Relaxed surfaces of TiV2O7 (Pa-3)

Miller indices refer to the conventional cell with roughly a = 8.6 Å. A slab's termination, or an adsorbate's site, needn't be the most stable one. Unless it was free, the lattice is the bulk crystal's, which may come from another functional.

A (100) slab (28 O, 4 Ti and 8 V atoms), relaxed in r2SCAN with the first 24 atoms held:
40
Lattice="8.566 0 0 0 8.566 0 0 0 24.2377" pbc="T T F"
Ti 0 0 9.977
O 4.283 0 9.977
O 0 4.283 9.977
Ti 4.283 4.283 9.977
O 5.939 3.438 10.529
O 6.91 7.721 10.529
O 8.014 1.656 10.823
O 4.835 5.939 10.823
V 7.548 3.265 10.995
V 5.301 7.548 10.995
O 3.438 3.731 11.633
O 0.845 8.014 11.633
O 7.721 3.731 12.605
O 5.128 8.014 12.605
V 3.265 3.265 13.242
V 1.018 7.548 13.242
O 3.731 1.656 13.415
O 0.552 5.939 13.415
O 1.656 3.438 13.709
O 2.627 7.721 13.709
O 0 0 14.26
Ti 4.283 0 14.26
Ti 0 4.283 14.26
O 4.283 4.283 14.26
O 3.453 0.613 7.455
O 0.83 4.896 7.455
V 3.231 1.065 8.943
V 1.052 5.348 8.943
O 3.832 2.72 9.075
O 0.451 7.003 9.075
O 1.503 0.898 9.304
O 2.78 5.181 9.304
O 5.786 0.898 14.933
O 7.063 5.181 14.933
O 8.115 2.72 15.163
O 4.734 7.003 15.163
V 7.514 1.065 15.295
V 5.335 5.348 15.295
O 7.736 0.613 16.783
O 5.113 4.896 16.783

A (100) slab (28 O, 4 Ti and 8 V atoms), relaxed in r2SCAN with the first 26 atoms held:
40
Lattice="8.566 0 0 0 8.566 0 0 0 24.2377" pbc="T T F"
O 3.453 0.613 6.205
O 0.83 4.896 6.205
V 3.231 1.065 7.693
V 1.052 5.348 7.693
O 3.832 2.72 7.825
O 0.451 7.003 7.825
O 1.503 0.898 8.054
O 2.78 5.181 8.054
Ti 0 0 8.727
O 4.283 0 8.727
O 0 4.283 8.727
Ti 4.283 4.283 8.727
O 5.939 3.438 9.279
O 6.91 7.721 9.279
O 8.014 1.656 9.573
O 4.835 5.939 9.573
V 7.548 3.265 9.745
V 5.301 7.548 9.745
O 3.438 3.731 10.383
O 0.845 8.014 10.383
O 7.721 3.731 11.355
O 5.128 8.014 11.355
V 3.265 3.265 11.992
V 1.018 7.548 11.992
O 3.731 1.656 12.165
O 0.552 5.939 12.165
O 1.716 3.575 12.622
O 2.567 7.858 12.622
O 4.41 4.236 12.889
Ti 8.455 4.216 12.945
Ti 4.394 8.499 12.945
O 8.439 8.519 12.889
O 5.781 0.875 13.713
O 7.068 5.158 13.713
O 8.082 2.655 13.859
O 4.767 6.938 13.859
V 7.515 1.003 14.029
V 5.334 5.286 14.029
O 7.807 0.524 15.497
O 5.042 4.807 15.497

A (100) slab with H added as an adsorbate (1 H, 28 O, 4 Ti and 8 V atoms, net moment 1 μB), relaxed in r2SCAN with the first 26 atoms held:
41
Lattice="8.566 0 0 0 8.566 0 0 0 24.2377" pbc="T T F"
O 3.453 0.613 6.205
O 0.83 4.896 6.205
V 3.231 1.065 7.693
V 1.052 5.348 7.693
O 3.832 2.72 7.825
O 0.451 7.003 7.825
O 1.503 0.898 8.054
O 2.78 5.181 8.054
Ti 0 0 8.727
O 4.283 0 8.727
O 0 4.283 8.727
Ti 4.283 4.283 8.727
O 5.939 3.438 9.279
O 6.91 7.721 9.279
O 8.014 1.656 9.573
O 4.835 5.939 9.573
V 7.548 3.265 9.745
V 5.301 7.548 9.745
O 3.438 3.731 10.383
O 0.845 8.014 10.383
O 7.721 3.731 11.355
O 5.128 8.014 11.355
V 3.265 3.265 11.992
V 1.018 7.548 11.992
O 3.731 1.656 12.165
O 0.552 5.939 12.165
O 1.681 3.538 12.603
O 2.575 7.843 12.634
Ti 8.491 4.196 12.902
O 4.401 4.258 12.937
Ti 4.375 8.543 12.889
O 8.454 8.544 12.899
O 6.969 5.188 13.636
O 5.775 0.857 13.738
O 8.018 2.698 13.902
O 4.775 6.894 13.865
V 7.509 1.016 14.033
V 5.324 5.306 14.008
O 7.801 0.548 15.511
O 5.078 4.77 15.666
H 5.632 4.067 16.029

A (100) slab with H added as an adsorbate (1 H, 28 O, 4 Ti and 8 V atoms, net moment 1 μB), relaxed in r2SCAN with the first 26 atoms held:
41
Lattice="8.566 0 0 0 8.566 0 0 0 24.2377" pbc="T T F"
O 3.453 0.613 6.205
O 0.83 4.896 6.205
V 3.231 1.065 7.693
V 1.052 5.348 7.693
O 3.832 2.72 7.825
O 0.451 7.003 7.825
O 1.503 0.898 8.054
O 2.78 5.181 8.054
Ti 0 0 8.727
O 4.283 0 8.727
O 0 4.283 8.727
Ti 4.283 4.283 8.727
O 5.939 3.438 9.279
O 6.91 7.721 9.279
O 8.014 1.656 9.573
O 4.835 5.939 9.573
V 7.548 3.265 9.745
V 5.301 7.548 9.745
O 3.438 3.731 10.383
O 0.845 8.014 10.383
O 7.721 3.731 11.355
O 5.128 8.014 11.355
V 3.265 3.265 11.992
V 1.018 7.548 11.992
O 3.731 1.656 12.165
O 0.552 5.939 12.165
O 1.685 3.523 12.64
O 2.58 7.825 12.634
Ti 8.511 4.317 12.841
O 4.397 4.247 12.9
Ti 4.372 8.469 12.916
O 8.451 8.563 12.907
O 5.788 0.895 13.696
O 7.084 5.11 13.741
O 4.822 6.942 13.873
V 5.348 5.276 14.036
V 7.474 0.902 14.074
O 8.068 2.701 14.161
H 7.755 3.084 14.992
O 7.678 0.322 15.522
O 5.061 4.787 15.509

A (100) slab with H added as an adsorbate (1 H, 28 O, 4 Ti and 8 V atoms, net moment 1 μB), relaxed in HSE06+D4 with the first 26 atoms held:
41
Lattice="8.566 0 0 0 8.566 0 0 0 24.2377" pbc="T T F"
O 3.453 0.613 6.205
O 0.83 4.896 6.205
V 3.231 1.065 7.693
V 1.052 5.348 7.693
O 3.832 2.72 7.825
O 0.451 7.003 7.825
O 1.503 0.898 8.054
O 2.78 5.181 8.054
Ti 0 0 8.727
O 4.283 0 8.727
O 0 4.283 8.727
Ti 4.283 4.283 8.727
O 5.939 3.438 9.279
O 6.91 7.721 9.279
O 8.014 1.656 9.573
O 4.835 5.939 9.573
V 7.548 3.265 9.745
V 5.301 7.548 9.745
O 3.438 3.731 10.383
O 0.845 8.014 10.383
O 7.721 3.731 11.355
O 5.128 8.014 11.355
V 3.265 3.265 11.992
V 1.018 7.548 11.992
O 3.731 1.656 12.165
O 0.552 5.939 12.165
O 1.72 3.567 12.606
O 2.55 7.863 12.606
O 4.381 4.229 12.882
Ti 8.453 4.227 12.926
Ti 4.392 8.514 12.918
O 8.447 8.517 12.882
O 5.782 0.86 13.697
O 7.077 5.141 13.68
O 8.061 2.648 13.83
O 4.755 6.929 13.811
V 7.514 1.008 13.993
V 5.332 5.299 14
O 7.796 0.556 15.457
O 5.092 4.643 15.609
H 5.317 3.729 15.81

A (100) slab with H added as an adsorbate (1 H, 28 O, 4 Ti and 8 V atoms, net moment 1 μB), relaxed in HSE06+D4 with the first 26 atoms held:
41
Lattice="8.566 0 0 0 8.566 0 0 0 24.2377" pbc="T T F"
O 3.453 0.613 6.205
O 0.83 4.896 6.205
V 3.231 1.065 7.693
V 1.052 5.348 7.693
O 3.832 2.72 7.825
O 0.451 7.003 7.825
O 1.503 0.898 8.054
O 2.78 5.181 8.054
Ti 0 0 8.727
O 4.283 0 8.727
O 0 4.283 8.727
Ti 4.283 4.283 8.727
O 5.939 3.438 9.279
O 6.91 7.721 9.279
O 8.014 1.656 9.573
O 4.835 5.939 9.573
V 7.548 3.265 9.745
V 5.301 7.548 9.745
O 3.438 3.731 10.383
O 0.845 8.014 10.383
O 7.721 3.731 11.355
O 5.128 8.014 11.355
V 3.265 3.265 11.992
V 1.018 7.548 11.992
O 3.731 1.656 12.165
O 0.552 5.939 12.165
O 1.7 3.545 12.598
O 2.555 7.832 12.614
O 4.395 4.221 12.88
Ti 8.505 4.324 12.85
Ti 4.392 8.501 12.945
O 8.51 8.518 12.854
O 7.081 5.132 13.674
O 5.687 0.823 13.762
O 4.765 6.881 13.826
V 5.343 5.274 13.994
O 8.079 2.75 14.08
V 7.483 0.852 14.157
H 7.656 3.149 14.849
O 5.082 4.786 15.452
O 7.912 0.391 15.584

A (100) slab (28 O, 4 Ti and 8 V atoms), relaxed in HSE06+D4 with the first 26 atoms held:
40
Lattice="8.566 0 0 0 8.566 0 0 0 24.2377" pbc="T T F"
O 3.453 0.613 6.205
O 0.83 4.896 6.205
V 3.231 1.065 7.693
V 1.052 5.348 7.693
O 3.832 2.72 7.825
O 0.451 7.003 7.825
O 1.503 0.898 8.054
O 2.78 5.181 8.054
Ti 0 0 8.727
O 4.283 0 8.727
O 0 4.283 8.727
Ti 4.283 4.283 8.727
O 5.939 3.438 9.279
O 6.91 7.721 9.279
O 8.014 1.656 9.573
O 4.835 5.939 9.573
V 7.548 3.265 9.745
V 5.301 7.548 9.745
O 3.438 3.731 10.383
O 0.845 8.014 10.383
O 7.721 3.731 11.355
O 5.128 8.014 11.355
V 3.265 3.265 11.992
V 1.018 7.548 11.992
O 3.731 1.656 12.165
O 0.552 5.939 12.165
O 1.729 3.575 12.598
O 2.554 7.858 12.598
O 4.396 4.238 12.879
Ti 8.451 4.228 12.925
Ti 4.398 8.511 12.925
O 8.453 8.521 12.879
O 5.797 0.859 13.673
O 7.052 5.142 13.673
O 8.089 2.66 13.815
O 4.76 6.943 13.815
V 7.521 1.017 13.99
V 5.328 5.3 13.99
O 7.805 0.557 15.446
O 5.044 4.84 15.446
